Relaxed surfaces of BiSc2Te (P63/mmc)

Miller indices refer to the conventional cell with roughly a = 4.2 Å, c = 13.7 Å. A slab's termination, or an adsorbate's site, needn't be the most stable one. Unless it was free, the lattice is the bulk crystal's, which may come from another functional.

A (10-10) slab with Sc2Te4 beyond the crystal's formula (12 Bi, 26 Sc and 16 Te atoms), relaxed in r2SCAN:
54
Lattice="8.4171 0 0 0 13.7814 0 0 0 27.049" pbc="T T F"
Te 2.104 10.303 7.529
Te 6.313 10.363 7.562
Sc 6.313 2.239 8.209
Te 0.206 3.49 8.739
Te 4.002 3.49 8.739
Sc 4.223 8.695 8.898
Sc 8.403 8.695 8.898
Sc 0.07 11.932 8.889
Sc 4.138 11.932 8.889
Bi 2.104 0.03 9.73
Bi 6.313 6.845 9.693
Bi 2.104 6.875 9.728
Bi 6.313 13.72 9.837
Sc 4.219 5.28 11.016
Sc 8.407 5.28 11.016
Sc 0.049 1.678 11.057
Sc 4.16 1.678 11.057
Te 0 10.33 11.258
Te 4.208 10.33 11.258
Te 2.104 3.49 12.297
Te 6.313 3.456 12.302
Sc 2.104 8.513 12.318
Sc 6.313 8.509 12.303
Sc 2.104 12.143 12.328
Sc 6.313 12.11 12.387
Bi 0 0 13.525
Bi 4.209 0 13.525
Bi 0 6.891 13.525
Bi 4.209 6.891 13.525
Sc 6.313 1.638 14.721
Sc 2.104 1.672 14.662
Sc 2.104 5.272 14.746
Sc 6.313 5.269 14.731
Te 2.104 10.325 14.747
Te 6.313 10.291 14.752
Te 0 3.451 15.791
Te 4.209 3.451 15.791
Sc 0.01 8.502 16.033
Sc 4.198 8.502 16.033
Sc 4.257 12.104 15.992
Sc 8.369 12.104 15.992
Bi 2.104 0.061 17.212
Bi 6.313 6.906 17.321
Bi 6.313 13.751 17.319
Bi 2.104 6.936 17.356
Sc 4.279 1.849 18.16
Sc 8.347 1.849 18.16
Sc 0.014 5.087 18.151
Sc 4.194 5.087 18.151
Te 4.415 10.291 18.31
Te 8.211 10.291 18.31
Sc 2.104 11.542 18.84
Te 2.104 3.418 19.487
Te 6.313 3.478 19.52

A (10-10) slab with Te2 beyond the crystal's formula (12 Bi, 24 Sc and 14 Te atoms), relaxed in r2SCAN:
50
Lattice="8.4171 0 0 0 13.7814 0 0 0 27.049" pbc="T T F"
Te 2.111 10.336 7.574
Te 6.307 10.336 7.574
Te 0 3.445 8.787
Sc 0 8.694 8.902
Sc 4.209 8.674 8.878
Sc 0 11.978 8.902
Sc 4.209 11.998 8.878
Bi 2.126 0.062 9.7
Bi 6.291 0.062 9.7
Bi 2.126 6.828 9.7
Bi 6.291 6.828 9.7
Sc 0 1.7 10.915
Sc 0 5.19 10.915
Sc 4.209 1.53 11.158
Sc 4.209 5.361 11.158
Te 0 10.336 11.247
Te 4.209 10.336 11.238
Te 2.154 3.445 12.274
Te 6.263 3.445 12.274
Sc 2.091 8.523 12.317
Sc 6.326 8.523 12.317
Sc 2.091 12.149 12.317
Sc 6.326 12.149 12.317
Bi 0 0 13.525
Bi 4.209 0 13.525
Bi 0 6.891 13.525
Bi 4.209 6.891 13.525
Sc 2.091 1.632 14.732
Sc 6.326 1.632 14.732
Sc 2.091 5.259 14.732
Sc 6.326 5.259 14.732
Te 2.154 10.336 14.775
Te 6.263 10.336 14.775
Te 0 3.445 15.802
Te 4.209 3.445 15.811
Sc 4.209 8.42 15.891
Sc 4.209 12.252 15.891
Sc 0 8.591 16.134
Sc 0 12.081 16.134
Bi 2.126 6.953 17.349
Bi 6.291 6.953 17.349
Bi 2.126 13.719 17.349
Bi 6.291 13.719 17.349
Sc 0 1.804 18.147
Sc 0 5.087 18.147
Sc 4.209 1.783 18.171
Sc 4.209 5.108 18.171
Te 0 10.336 18.262
Te 2.111 3.445 19.475
Te 6.307 3.445 19.475

A (10-10) slab with Sc4Te6 beyond the crystal's formula (12 Bi, 28 Sc and 18 Te atoms), relaxed in r2SCAN:
58
Lattice="8.4171 0 0 0 13.7814 0 0 0 31.9086" pbc="T T F"
Te 0 3.445 7.793
Te 4.209 10.336 9.925
Te 0 10.336 9.991
Sc 0 1.959 10.108
Sc 0 4.932 10.108
Te 2.176 3.445 11.185
Te 6.241 3.445 11.185
Sc 2.159 8.73 11.302
Sc 6.258 8.73 11.302
Sc 2.159 11.942 11.302
Sc 6.258 11.942 11.302
Bi 4.209 0.052 12.145
Bi 4.209 6.839 12.145
Bi 0 6.949 12.227
Bi 0 13.723 12.227
Sc 2.108 1.65 13.484
Sc 6.309 1.65 13.484
Sc 2.108 5.241 13.484
Sc 6.309 5.241 13.484
Te 2.108 10.336 13.679
Te 6.309 10.336 13.679
Te 4.209 3.445 14.721
Sc 4.209 8.516 14.734
Sc 4.209 12.156 14.734
Te 0 3.445 14.751
Sc 0 8.545 14.785
Sc 0 12.127 14.785
Bi 2.104 0 15.954
Bi 6.313 0 15.954
Bi 2.104 6.891 15.954
Bi 6.313 6.891 15.954
Sc 4.209 1.655 17.123
Sc 4.209 5.236 17.123
Sc 0 1.626 17.175
Sc 0 5.265 17.175
Te 0 10.336 17.188
Te 4.209 10.336 17.157
Te 2.101 3.445 18.23
Te 6.317 3.445 18.23
Sc 2.101 8.541 18.424
Sc 6.317 8.541 18.424
Sc 2.101 12.132 18.424
Sc 6.317 12.132 18.424
Bi 4.209 0.058 19.682
Bi 4.209 6.833 19.682
Bi 0 6.942 19.763
Bi 0 13.73 19.763
Sc 2.049 1.839 20.607
Sc 6.368 1.839 20.607
Sc 2.049 5.052 20.607
Sc 6.368 5.052 20.607
Te 2.033 10.336 20.723
Te 6.384 10.336 20.723
Sc 4.209 8.849 21.8
Sc 4.209 11.823 21.8
Te 4.209 3.445 21.918
Te 0 3.445 21.984
Te 4.209 10.336 24.116

A (10-10) slab (6 Bi, 12 Sc and 6 Te atoms), relaxed in r2SCAN:
24
Lattice="4.2085 0 0 0 13.7814 0 0 0 27.049" pbc="T T F"
Te 2.104 10.336 7.61
Sc 0 8.674 8.929
Sc 0 11.998 8.929
Bi 2.104 0.133 9.678
Bi 2.104 6.758 9.678
Sc 0 1.554 11.159
Sc 0 5.337 11.159
Te 0 10.336 11.265
Te 2.104 3.445 12.224
Sc 2.104 8.541 12.324
Sc 2.104 12.131 12.324
Bi 0 0 13.525
Bi 0 6.891 13.525
Sc 2.104 1.65 14.725
Sc 2.104 5.24 14.725
Te 2.104 10.336 14.825
Te 0 3.445 15.784
Sc 0 8.444 15.89
Sc 0 12.228 15.89
Bi 2.104 7.023 17.371
Bi 2.104 13.649 17.371
Sc 0 1.783 18.12
Sc 0 5.108 18.12
Te 2.104 3.445 19.439

A (10-10) slab with Sc2Te2 beyond the crystal's formula (12 Bi, 26 Sc and 14 Te atoms), relaxed in r2SCAN:
52
Lattice="8.4171 0 0 0 13.7814 0 0 0 27.049" pbc="T T F"
Te 2.077 10.336 7.596
Te 6.304 10.336 7.599
Te 0.361 3.446 8.784
Sc 4.199 8.683 8.888
Sc 8.394 8.662 8.91
Sc 4.199 11.989 8.889
Sc 8.395 12.01 8.91
Sc 6.107 3.445 9.289
Bi 6.264 0.245 9.606
Bi 6.264 6.646 9.605
Bi 2.123 0.066 9.691
Bi 2.123 6.825 9.691
Sc 0.088 1.633 11.059
Sc 0.088 5.258 11.058
Sc 4.135 1.665 11.167
Sc 4.136 5.226 11.166
Te 4.214 10.336 11.234
Te 8.385 10.336 11.23
Sc 6.31 8.462 12.226
Sc 6.31 12.21 12.226
Te 6.348 3.445 12.305
Sc 2.091 8.514 12.308
Sc 2.091 12.158 12.308
Te 2.108 3.446 12.406
Bi 0 0 13.525
Bi 4.209 0 13.525
Bi 0 6.891 13.525
Bi 4.209 6.891 13.525
Te 6.309 10.336 14.643
Sc 6.326 1.624 14.741
Sc 6.326 5.267 14.741
Te 2.069 10.336 14.744
Sc 2.107 1.571 14.823
Sc 2.107 5.32 14.823
Te 0.032 3.446 15.819
Te 4.203 3.445 15.815
Sc 4.282 8.555 15.883
Sc 4.282 12.117 15.883
Sc 8.33 8.524 15.991
Sc 8.329 12.148 15.99
Bi 6.294 6.956 17.358
Bi 2.153 7.135 17.444
Bi 2.153 13.536 17.443
Bi 6.294 13.716 17.358
Sc 2.311 10.336 17.76
Sc 0.022 1.771 18.139
Sc 0.023 5.119 18.139
Sc 4.218 1.793 18.16
Sc 4.219 5.098 18.161
Te 8.056 10.336 18.265
Te 2.113 3.445 19.45
Te 6.34 3.445 19.453

A (10-10) slab with Te2 beyond the crystal's formula (6 Bi, 12 Sc and 8 Te atoms), relaxed in r2SCAN:
26
Lattice="4.2085 0 0 0 13.7814 0 0 0 27.049" pbc="T T F"
Te 2.104 10.336 7.546
Te 0 3.445 8.849
Sc 0 8.684 8.85
Sc 0 11.988 8.85
Bi 2.104 0.023 9.705
Bi 2.104 6.868 9.705
Sc 0 1.701 10.948
Sc 0 5.189 10.948
Te 0 10.336 11.21
Sc 2.104 8.498 12.292
Sc 2.104 12.174 12.292
Te 2.104 3.445 12.373
Bi 0 0 13.525
Bi 0 6.891 13.525
Te 2.104 10.336 14.676
Sc 2.104 1.607 14.757
Sc 2.104 5.284 14.757
Te 0 3.445 15.839
Sc 0 8.592 16.101
Sc 0 12.08 16.101
Bi 2.104 6.913 17.344
Bi 2.104 13.759 17.344
Sc 0 1.793 18.199
Sc 0 5.097 18.199
Te 0 10.336 18.2
Te 2.104 3.445 19.503

A (10-10) slab with BiTe beyond the crystal's formula (14 Bi, 26 Sc and 14 Te atoms), relaxed in r2SCAN:
54
Lattice="4.2085 0 0 0 27.5627 0 0 0 29.4788" pbc="T T F"
Bi 0 0.039 7.286
Te 2.104 23.9 8.75
Sc 2.104 1.527 8.784
Te 2.104 10.457 8.781
Sc 0 25.86 9.556
Te 0 3.315 9.841
Sc 0 8.768 10.061
Sc 0 12.085 10.132
Sc 0 22.381 10.165
Bi 2.104 6.882 10.817
Bi 2.104 13.988 10.905
Bi 2.104 20.482 10.974
Bi 2.104 27.364 11.141
Sc 0 5.243 12.051
Sc 0 1.635 12.199
Te 0 10.371 12.437
Sc 0 15.376 12.406
Te 0 24.116 12.424
Sc 0 19.17 12.543
Te 2.104 3.475 13.42
Sc 2.104 8.545 13.494
Sc 2.104 12.159 13.509
Te 2.104 17.242 13.517
Sc 2.104 22.293 13.531
Sc 2.104 25.848 13.649
Bi 0 6.789 14.556
Bi 0 0 14.739
Bi 0 13.781 14.739
Bi 0 20.774 14.923
Sc 2.104 1.715 15.83
Sc 2.104 5.27 15.948
Te 2.104 10.321 15.962
Sc 2.104 15.404 15.969
Sc 2.104 19.018 15.985
Te 2.104 24.088 16.058
Sc 0 8.393 16.936
Te 0 17.191 17.042
Te 0 3.446 17.055
Sc 0 12.187 17.073
Sc 0 25.928 17.28
Sc 0 22.32 17.428
Bi 2.104 0.198 18.338
Bi 2.104 7.081 18.505
Bi 2.104 13.574 18.574
Bi 2.104 20.68 18.662
Sc 0 5.182 19.314
Sc 0 15.477 19.347
Sc 0 18.795 19.418
Te 0 24.248 19.638
Sc 0 1.703 19.923
Te 2.104 3.663 20.729
Te 2.104 17.106 20.697
Sc 2.104 26.035 20.695
Bi 0 27.524 22.193

A (10-10) slab with Te2 beyond the crystal's formula (14 Bi, 28 Sc and 16 Te atoms), relaxed in r2SCAN:
58
Lattice="8.4171 0 0 0 13.7814 0 0 0 29.4788" pbc="T T F"
Bi 0 0.37 7.303
Te 2.131 10.313 8.727
Te 6.286 10.313 8.727
Sc 1.844 1.752 9.028
Sc 6.573 1.752 9.028
Sc 0 12.244 9.514
Te 4.209 3.313 9.728
Te 0 3.589 9.983
Sc 0 8.748 10.099
Sc 4.209 8.688 10.112
Sc 4.209 11.908 10.062
Bi 2.088 6.858 10.897
Bi 6.329 6.858 10.897
Bi 2.087 13.659 11.16
Bi 6.33 13.659 11.16
Sc 4.209 1.684 12.226
Sc 4.209 5.297 12.182
Sc 0 1.718 12.333
Sc 0 5.338 12.294
Te 0 10.383 12.409
Te 4.209 10.332 12.471
Te 2.119 3.509 13.465
Te 6.298 3.509 13.465
Sc 2.09 8.524 13.511
Sc 6.327 8.524 13.511
Sc 2.104 12.073 13.659
Sc 6.313 12.073 13.659
Bi 0 0 14.739
Bi 4.209 0 14.739
Bi 0 6.891 14.739
Bi 4.209 6.891 14.739
Sc 2.104 1.708 15.82
Sc 6.313 1.708 15.82
Sc 2.09 5.257 15.968
Sc 6.327 5.257 15.968
Te 2.119 10.273 16.013
Te 6.298 10.273 16.013
Te 4.209 3.449 17.008
Te 0 3.399 17.07
Sc 0 12.064 17.146
Sc 0 8.443 17.185
Sc 4.209 8.485 17.297
Sc 4.209 12.097 17.253
Bi 2.087 0.122 18.319
Bi 6.33 0.122 18.319
Bi 2.088 6.923 18.582
Bi 6.329 6.923 18.582
Sc 4.209 1.873 19.417
Sc 0 5.033 19.38
Sc 4.209 5.093 19.367
Te 0 10.192 19.496
Te 4.209 10.468 19.751
Sc 0 1.537 19.965
Sc 1.844 12.03 20.45
Sc 6.573 12.03 20.45
Te 2.131 3.468 20.752
Te 6.286 3.468 20.752
Bi 0 13.412 22.176

A (10-10) slab with BiTe beyond the crystal's formula (12 Bi, 22 Sc and 12 Te atoms), relaxed in r2SCAN:
46
Lattice="8.4171 0 0 0 13.7814 0 0 0 28.2639" pbc="T T F"
Sc 0.001 8.208 8.139
Bi 2.236 6.687 8.546
Bi 6.178 6.698 8.549
Te 0.002 10.441 9.891
Te 4.21 10.421 9.926
Sc 4.212 5.221 10.148
Sc 8.411 5.283 10.114
Sc 2.144 8.547 10.981
Sc 6.277 8.552 10.992
Te 2.084 3.437 11.066
Te 6.332 3.437 11.059
Sc 2.178 11.995 11.345
Sc 6.241 11.993 11.346
Bi 0.002 0.006 12.133
Bi 4.208 0.079 12.182
Bi 0.002 7.032 12.397
Bi 4.209 7.005 12.396
Sc 2.106 5.192 13.368
Sc 6.313 5.189 13.377
Sc 2.076 1.606 13.477
Sc 6.341 1.61 13.468
Te 2.107 10.296 13.616
Te 6.31 10.307 13.626
Te 4.211 3.474 14.638
Te 8.415 3.485 14.648
Sc 0.028 12.175 14.787
Sc 4.18 12.171 14.796
Sc 4.208 8.593 14.887
Sc 8.415 8.589 14.896
Bi 2.102 6.749 15.867
Bi 6.313 6.776 15.868
Bi 6.314 13.702 16.082
Bi 2.102 13.775 16.131
Sc 4.281 1.788 16.918
Sc 8.343 1.787 16.919
Te 0.021 10.345 17.198
Te 4.19 10.345 17.205
Sc 4.244 5.23 17.272
Sc 8.378 5.234 17.283
Sc 2.11 8.498 18.15
Sc 6.309 8.561 18.115
Te 6.311 3.36 18.338
Te 2.102 3.34 18.373
Bi 4.343 7.084 19.715
Bi 8.285 7.094 19.718
Sc 2.103 5.574 20.125
